Relaxed structures: Pm-3m KMgF3(100) on Pa-3 SrN2O6(100)

4 cells of KMgF3(100) on 1 of SrN2O6(100), with [001] along [010]; the film is strained by −2.7% and −2.7% in the plane and +1.9% along its normal. The learned potential PET-MAD placed the film on the substrate, for up to three pairs of terminations. DFT then relaxed up to 6 Å on each side of the interface, with the rest of the substrate held and the rest of the film rigid, and the same atoms of each slab alone.

The interface (60 F, 20 K, 20 Mg, 20 N, 60 O and 10 Sr atoms), relaxed in r2SCAN+rVV10:
190
Lattice="7.684 0 0 0 7.684 0 0 0 53.76" pbc="T T F"
O 5.904 7.111 7.149
O 5.632 3.276 7.152
O 7.386 2.014 7.385
O 4.137 5.858 7.392
N 6.281 2.42 7.762
N 5.249 6.258 7.765
O 5.785 1.939 8.844
O 5.745 5.778 8.847
Sr 7.615 0.006 9.087
O 2.247 1.552 9.063
Sr 3.914 3.849 9.089
O 1.594 5.395 9.067
N 2.687 1.147 10.165
N 1.154 4.989 10.17
O 2.175 0.143 10.711
O 3.623 1.745 10.73
O 1.659 3.982 10.712
O 0.217 5.588 10.735
O 5.991 0.169 11.197
O 7.496 1.721 11.245
O 5.527 4.004 11.204
O 4.031 5.565 11.244
N 6.476 1.188 11.733
N 5.048 5.03 11.733
O 5.94 1.676 12.751
O 5.586 5.518 12.751
Sr 3.842 0 12.919
Sr 0 3.842 12.919
O 2.098 2.166 13.088
O 1.744 6.008 13.088
N 2.646 2.646 14.115
N 1.195 6.488 14.115
O 3.674 2.098 14.595
O 0.168 5.94 14.595
O 2.166 3.674 14.663
O 1.676 7.516 14.663
O 6.008 3.674 15.017
O 5.518 7.516 15.017
O 7.516 2.098 15.086
O 4.011 5.94 15.086
N 6.488 2.646 15.566
N 5.037 6.488 15.566
O 5.94 2.166 16.593
O 5.586 6.008 16.593
Sr 0 0 16.761
Sr 3.842 3.842 16.761
O 2.098 1.676 16.93
O 1.744 5.518 16.93
N 2.646 1.195 17.957
N 1.195 5.037 17.957
O 3.674 1.744 18.437
O 0.168 5.586 18.437
O 2.166 0.168 18.505
O 1.676 4.011 18.505
O 6.008 0.168 18.859
O 7.516 1.744 18.928
O 5.518 4.011 18.859
O 4.011 5.586 18.928
N 6.488 1.195 19.408
N 5.037 5.037 19.408
O 5.94 1.676 20.435
O 5.586 5.518 20.435
Sr 3.842 0 20.603
Sr 0 3.842 20.603
O 2.109 2.182 20.795
O 1.73 6.027 20.796
N 2.688 2.694 21.784
N 1.153 6.536 21.783
O 3.742 2.187 22.221
O 0.096 6.031 22.217
O 2.204 3.707 22.334
O 1.635 7.55 22.332
O 7.49 2.156 22.793
O 4.023 6.006 22.801
O 6.082 3.805 22.876
O 5.431 7.653 22.883
N 6.619 2.808 23.414
N 4.897 6.655 23.421
O 2.105 1.687 24.401
O 1.739 5.537 24.41
Sr 7.669 0.037 24.481
Sr 3.851 3.878 24.483
O 6.266 2.448 24.564
O 5.243 6.297 24.571
N 2.829 1.028 25.177
N 1.012 4.875 25.185
O 3.986 1.375 25.413
O 7.54 5.224 25.421
O 1.511 3.84 25.712
O 2.329 7.68 25.707
F 7.615 0.067 27.133
F 3.904 3.928 27.134
Mg 1.928 0.017 27.755
Mg 5.748 0.054 27.817
F 1.955 1.944 27.798
F 5.747 1.974 27.773
Mg 1.908 3.859 27.757
Mg 5.772 3.896 27.817
F 1.881 5.786 27.797
F 5.773 5.816 27.772
F 3.854 0.012 28.012
F 7.666 3.855 28.012
F 1.76 0.031 29.766
F 5.921 0.046 29.787
K 3.833 1.915 29.778
K 0.009 1.995 29.78
F 2.076 3.873 29.767
F 5.599 3.888 29.787
K 0.003 5.757 29.778
K 3.827 5.837 29.781
F 3.839 0.039 31.741
F 7.681 3.88 31.741
Mg 1.904 0.038 31.797
Mg 5.774 0.041 31.806
F 1.92 1.96 31.795
F 5.759 1.962 31.8
Mg 1.932 3.88 31.797
Mg 5.746 3.883 31.806
F 1.916 5.801 31.795
F 5.761 5.804 31.8
F 7.682 0.042 31.872
F 3.838 3.884 31.872
F 1.918 0.039 33.82
F 5.76 0.039 33.82
K 3.839 1.96 33.82
K 7.681 1.96 33.82
F 1.918 3.881 33.82
F 5.76 3.881 33.82
K 3.839 5.802 33.82
K 7.681 5.802 33.82
Mg 1.918 0.039 35.833
F 3.839 0.039 35.833
Mg 5.76 0.039 35.833
F 7.681 0.039 35.833
F 1.918 1.96 35.833
F 5.76 1.96 35.833
Mg 1.918 3.881 35.833
F 3.839 3.881 35.833
Mg 5.76 3.881 35.833
F 7.681 3.881 35.833
F 1.918 5.802 35.833
F 5.76 5.802 35.833
F 1.918 0.039 37.846
F 5.76 0.039 37.846
K 3.839 1.96 37.846
K 7.681 1.96 37.846
F 1.918 3.881 37.846
F 5.76 3.881 37.846
K 3.839 5.802 37.846
K 7.681 5.802 37.846
Mg 1.918 0.039 39.858
F 3.839 0.039 39.858
Mg 5.76 0.039 39.858
F 7.681 0.039 39.858
F 1.918 1.96 39.858
F 5.76 1.96 39.858
Mg 1.918 3.881 39.858
F 3.839 3.881 39.858
Mg 5.76 3.881 39.858
F 7.681 3.881 39.858
F 1.918 5.802 39.858
F 5.76 5.802 39.858
F 1.917 0.039 41.875
F 5.759 0.039 41.875
K 3.835 1.955 41.871
K 7.677 1.955 41.871
F 1.917 3.881 41.875
F 5.759 3.881 41.875
K 3.835 5.797 41.871
K 7.677 5.797 41.871
Mg 1.917 0.04 43.897
F 3.838 0.04 43.888
Mg 5.759 0.04 43.897
F 7.68 0.04 43.888
F 1.916 1.961 43.886
F 5.758 1.961 43.886
Mg 1.917 3.882 43.897
F 3.838 3.882 43.888
Mg 5.759 3.882 43.897
F 7.68 3.882 43.888
F 1.916 5.803 43.886
F 5.758 5.803 43.886
F 1.917 0.04 45.912
F 5.759 0.04 45.912
K 3.839 1.96 45.87
K 7.681 1.96 45.87
F 1.917 3.882 45.912
F 5.759 3.882 45.912
K 3.839 5.802 45.87
K 7.681 5.802 45.87

The strained slab of Pm-3m KMgF3(100) alone (60 F, 20 K and 20 Mg atoms), relaxed in r2SCAN+rVV10:
100
Lattice="7.684 0 0 0 7.684 0 0 0 32" pbc="T T F"
F 3.837 0.316 6.904
F 7.679 0.329 6.899
F 1.92 2.244 6.897
F 5.75 2.243 6.899
F 3.837 4.171 6.899
F 7.68 4.159 6.902
F 1.908 6.086 6.897
F 5.762 6.086 6.899
Mg 1.915 0.323 7.024
Mg 5.759 0.323 7.023
Mg 1.917 4.165 7.024
Mg 5.758 4.165 7.023
K 3.838 2.239 8.931
K 7.682 2.247 8.934
K 3.839 6.089 8.932
K 7.682 6.081 8.933
F 1.915 0.323 8.988
F 5.761 0.322 8.986
F 1.918 4.165 8.987
F 5.757 4.164 8.986
Mg 1.919 0.323 11.003
F 3.84 0.323 10.987
Mg 5.761 0.323 10.999
F 7.682 0.322 10.992
F 1.916 2.244 10.991
F 5.76 2.244 10.99
Mg 1.919 4.165 11.003
F 3.839 4.164 10.992
Mg 5.76 4.165 11
F 7.681 4.165 10.987
F 1.918 6.086 10.991
F 5.759 6.085 10.99
F 1.919 0.322 13.011
F 5.761 0.322 13.011
K 3.84 2.243 13.011
K 7.682 2.243 13.011
F 1.919 4.164 13.011
F 5.761 4.164 13.011
K 3.84 6.085 13.011
K 7.682 6.085 13.011
Mg 1.919 0.322 15.024
F 3.84 0.322 15.024
Mg 5.761 0.322 15.024
F 7.682 0.322 15.024
F 1.919 2.243 15.024
F 5.761 2.243 15.024
Mg 1.919 4.164 15.024
F 3.84 4.164 15.024
Mg 5.761 4.164 15.024
F 7.682 4.164 15.024
F 1.919 6.085 15.024
F 5.761 6.085 15.024
F 1.919 0.322 17.036
F 5.761 0.322 17.036
K 3.84 2.243 17.036
K 7.682 2.243 17.036
F 1.919 4.164 17.036
F 5.761 4.164 17.036
K 3.84 6.085 17.036
K 7.682 6.085 17.036
Mg 1.919 0.322 19.049
F 3.84 0.322 19.049
Mg 5.761 0.322 19.049
F 7.682 0.322 19.049
F 1.919 2.243 19.049
F 5.761 2.243 19.049
Mg 1.919 4.164 19.049
F 3.84 4.164 19.049
Mg 5.761 4.164 19.049
F 7.682 4.164 19.049
F 1.919 6.085 19.049
F 5.761 6.085 19.049
F 1.918 0.321 21.065
F 5.76 0.321 21.065
K 3.836 2.238 21.061
K 7.678 2.238 21.061
F 1.918 4.163 21.065
F 5.76 4.163 21.065
K 3.836 6.08 21.061
K 7.678 6.08 21.061
Mg 1.918 0.323 23.087
F 3.839 0.322 23.079
Mg 5.76 0.323 23.087
F 7.681 0.322 23.079
F 1.917 2.243 23.077
F 5.759 2.243 23.077
Mg 1.918 4.165 23.087
F 3.839 4.164 23.079
Mg 5.76 4.165 23.087
F 7.681 4.164 23.079
F 1.917 6.085 23.077
F 5.759 6.085 23.077
F 1.918 0.322 25.103
F 5.76 0.322 25.103
K 3.84 2.242 25.06
K 7.682 2.242 25.06
F 1.918 4.164 25.103
F 5.76 4.164 25.103
K 3.84 6.085 25.06
K 7.682 6.085 25.06

The interface (60 F, 20 K, 20 Mg, 20 N, 60 O and 10 Sr atoms), relaxed in r2SCAN+rVV10:
190
Lattice="7.684 0 0 0 7.684 0 0 0 53.76" pbc="T T F"
O 5.632 3.276 6.891
O 5.904 7.111 6.889
O 7.386 2.014 7.125
O 4.137 5.858 7.132
N 6.281 2.42 7.502
N 5.249 6.258 7.505
O 5.785 1.939 8.584
O 5.745 5.778 8.587
Sr 7.615 0.006 8.827
O 2.247 1.552 8.803
Sr 3.914 3.849 8.829
O 1.594 5.395 8.807
N 2.687 1.147 9.905
N 1.154 4.989 9.909
O 2.175 0.143 10.451
O 3.623 1.745 10.47
O 1.659 3.982 10.452
O 0.217 5.588 10.475
O 5.991 0.169 10.937
O 5.527 4.004 10.944
O 7.496 1.721 10.985
O 4.031 5.565 10.984
N 6.476 1.188 11.473
N 5.048 5.03 11.473
O 5.94 1.676 12.491
O 5.586 5.518 12.491
Sr 3.842 0 12.659
Sr 0 3.842 12.659
O 2.098 2.166 12.828
O 1.744 6.008 12.828
N 2.646 2.646 13.855
N 1.195 6.488 13.855
O 3.674 2.098 14.335
O 0.168 5.94 14.335
O 2.166 3.674 14.403
O 1.676 7.516 14.403
O 7.516 2.098 14.825
O 6.008 3.674 14.757
O 4.011 5.94 14.825
O 5.518 7.516 14.757
N 6.488 2.646 15.306
N 5.037 6.488 15.306
O 5.94 2.166 16.333
O 5.586 6.008 16.333
Sr 0 0 16.501
Sr 3.842 3.842 16.501
O 2.098 1.676 16.67
O 1.744 5.518 16.67
N 2.646 1.195 17.697
N 1.195 5.037 17.697
O 2.166 0.168 18.245
O 3.674 1.744 18.177
O 1.676 4.011 18.245
O 0.168 5.586 18.177
O 6.008 0.168 18.599
O 5.518 4.011 18.599
O 7.516 1.744 18.667
O 4.011 5.586 18.667
N 6.488 1.195 19.148
N 5.037 5.037 19.148
O 5.94 1.676 20.175
O 5.586 5.518 20.175
Sr 3.842 0 20.343
Sr 0 3.842 20.343
O 2.105 2.161 20.526
O 1.736 6.006 20.519
N 2.635 2.649 21.549
N 1.203 6.495 21.539
O 3.646 2.097 22.047
O 0.197 5.944 22.044
O 2.165 3.69 22.062
O 1.673 7.533 22.057
O 7.474 2.108 22.481
O 6.02 3.712 22.506
O 4.056 5.947 22.48
O 5.509 7.552 22.503
N 6.525 2.696 23.041
N 5.006 6.535 23.04
Sr 0.048 0.009 24.142
O 6.079 2.276 24.136
Sr 3.796 3.851 24.143
O 5.453 6.118 24.136
O 1.85 1.984 24.412
O 1.992 5.822 24.412
N 2.409 1.442 25.428
N 1.437 5.288 25.434
O 3.542 1.824 25.767
O 0.302 5.666 25.766
O 1.806 0.54 26.027
O 2.037 4.38 26.029
F 5.778 2.423 28.323
F 5.754 6.266 28.323
K 0.035 0.486 28.448
K 3.824 0.5 28.389
F 1.913 2.409 28.376
K 0.024 4.342 28.389
K 3.814 4.329 28.45
F 1.936 6.251 28.377
Mg 5.768 2.42 30.343
Mg 5.765 6.262 30.343
F 1.925 0.495 30.396
F 5.766 0.499 30.361
F 0.001 2.416 30.384
Mg 1.923 2.416 30.371
F 3.847 2.42 30.372
F 1.923 4.337 30.396
F 5.766 4.341 30.361
F 0.001 6.262 30.372
Mg 1.926 6.258 30.371
F 3.847 6.258 30.384
K 3.849 0.501 32.395
K 7.683 0.501 32.4
F 1.926 2.421 32.393
F 5.764 2.423 32.383
K 3.849 4.343 32.4
K 7.683 4.343 32.395
F 1.922 6.263 32.393
F 5.768 6.265 32.383
F 1.924 0.504 34.409
F 5.766 0.504 34.409
F 0.003 2.425 34.409
Mg 1.924 2.425 34.409
F 3.845 2.425 34.409
Mg 5.766 2.425 34.409
F 1.924 4.346 34.409
F 5.766 4.346 34.409
F 0.003 6.267 34.409
Mg 1.924 6.267 34.409
F 3.845 6.267 34.409
Mg 5.766 6.267 34.409
K 0.003 0.504 36.422
K 3.845 0.504 36.422
F 1.924 2.425 36.422
F 5.766 2.425 36.422
K 0.003 4.346 36.422
K 3.845 4.346 36.422
F 1.924 6.267 36.422
F 5.766 6.267 36.422
F 1.924 0.504 38.434
F 5.766 0.504 38.434
F 0.003 2.425 38.434
Mg 1.924 2.425 38.434
F 3.845 2.425 38.434
Mg 5.766 2.425 38.434
F 1.924 4.346 38.434
F 5.766 4.346 38.434
F 0.003 6.267 38.434
Mg 1.924 6.267 38.434
F 3.845 6.267 38.434
Mg 5.766 6.267 38.434
K 0.003 0.504 40.447
K 3.845 0.504 40.447
F 1.924 2.425 40.447
F 5.766 2.425 40.447
K 0.003 4.346 40.447
K 3.845 4.346 40.447
F 1.924 6.267 40.447
F 5.766 6.267 40.447
F 1.921 0.505 42.466
F 5.763 0.505 42.466
F 0.003 2.425 42.468
Mg 1.926 2.428 42.458
F 3.845 2.425 42.468
Mg 5.768 2.428 42.458
F 1.921 4.347 42.466
F 5.763 4.347 42.466
F 0.003 6.267 42.468
Mg 1.926 6.27 42.458
F 3.845 6.267 42.468
Mg 5.768 6.27 42.458
K 0.002 0.504 44.52
K 3.844 0.504 44.52
F 1.923 2.426 44.468
F 5.765 2.426 44.468
K 0.002 4.346 44.52
K 3.844 4.346 44.52
F 1.923 6.268 44.468
F 5.765 6.268 44.468
Mg 1.922 2.425 46.433
Mg 5.764 2.425 46.433
Mg 1.922 6.267 46.433
Mg 5.764 6.267 46.433
F 1.917 0.504 46.555
F 5.759 0.504 46.555
F 0.002 2.425 46.552
F 3.844 2.425 46.552
F 1.917 4.346 46.555
F 5.759 4.346 46.555
F 0.002 6.267 46.552
F 3.844 6.267 46.552

The strained slab of Pm-3m KMgF3(100) alone (60 F, 20 K and 20 Mg atoms), relaxed in r2SCAN+rVV10:
100
Lattice="7.684 0 0 0 7.684 0 0 0 32" pbc="T T F"
K 0.007 0.579 6.947
K 3.849 0.579 6.947
F 1.927 2.501 6.901
F 5.769 2.501 6.901
K 0.007 4.421 6.947
K 3.849 4.421 6.947
F 1.927 6.343 6.901
F 5.769 6.343 6.901
F 1.927 0.58 8.924
F 5.769 0.58 8.924
F 0.007 2.501 8.924
Mg 1.927 2.501 8.906
F 3.849 2.501 8.924
Mg 5.769 2.501 8.906
F 1.927 4.422 8.924
F 5.769 4.422 8.924
F 0.007 6.343 8.924
Mg 1.927 6.343 8.906
F 3.849 6.343 8.924
Mg 5.769 6.343 8.906
K 0.007 0.579 10.941
K 3.849 0.579 10.941
F 1.928 2.501 10.934
F 5.77 2.501 10.934
K 0.007 4.421 10.941
K 3.849 4.421 10.941
F 1.928 6.343 10.934
F 5.77 6.343 10.934
F 1.928 0.58 12.954
F 5.771 0.58 12.954
F 0.007 2.501 12.954
Mg 1.928 2.501 12.954
F 3.85 2.501 12.954
Mg 5.771 2.501 12.954
F 1.928 4.422 12.954
F 5.771 4.422 12.954
F 0.007 6.343 12.954
Mg 1.928 6.343 12.954
F 3.85 6.343 12.954
Mg 5.771 6.343 12.954
K 0.007 0.58 14.966
K 3.85 0.58 14.966
F 1.928 2.501 14.966
F 5.771 2.501 14.966
K 0.007 4.422 14.966
K 3.85 4.422 14.966
F 1.928 6.343 14.966
F 5.771 6.343 14.966
F 1.928 0.58 16.979
F 5.771 0.58 16.979
F 0.007 2.501 16.979
Mg 1.928 2.501 16.979
F 3.85 2.501 16.979
Mg 5.771 2.501 16.979
F 1.928 4.422 16.979
F 5.771 4.422 16.979
F 0.007 6.343 16.979
Mg 1.928 6.343 16.979
F 3.85 6.343 16.979
Mg 5.771 6.343 16.979
K 0.007 0.58 18.992
K 3.85 0.58 18.992
F 1.928 2.501 18.992
F 5.771 2.501 18.992
K 0.007 4.422 18.992
K 3.85 4.422 18.992
F 1.928 6.343 18.992
F 5.771 6.343 18.992
F 1.925 0.581 21.011
F 5.767 0.581 21.011
F 0.008 2.501 21.013
Mg 1.93 2.503 21.003
F 3.85 2.501 21.013
Mg 5.772 2.503 21.003
F 1.925 4.423 21.011
F 5.767 4.423 21.011
F 0.008 6.343 21.013
Mg 1.93 6.345 21.003
F 3.85 6.343 21.013
Mg 5.772 6.345 21.003
F 1.927 2.502 23.013
F 5.769 2.502 23.013
F 1.927 6.344 23.013
F 5.769 6.344 23.013
K 0.006 0.58 23.064
K 3.848 0.58 23.064
K 0.006 4.422 23.064
K 3.848 4.422 23.064
Mg 1.927 2.501 24.978
Mg 5.769 2.501 24.978
Mg 1.927 6.343 24.978
Mg 5.769 6.343 24.978
F 1.921 0.58 25.1
F 5.763 0.58 25.1
F 0.006 2.501 25.097
F 3.848 2.501 25.097
F 1.921 4.422 25.1
F 5.763 4.422 25.1
F 0.006 6.343 25.097
F 3.848 6.343 25.097
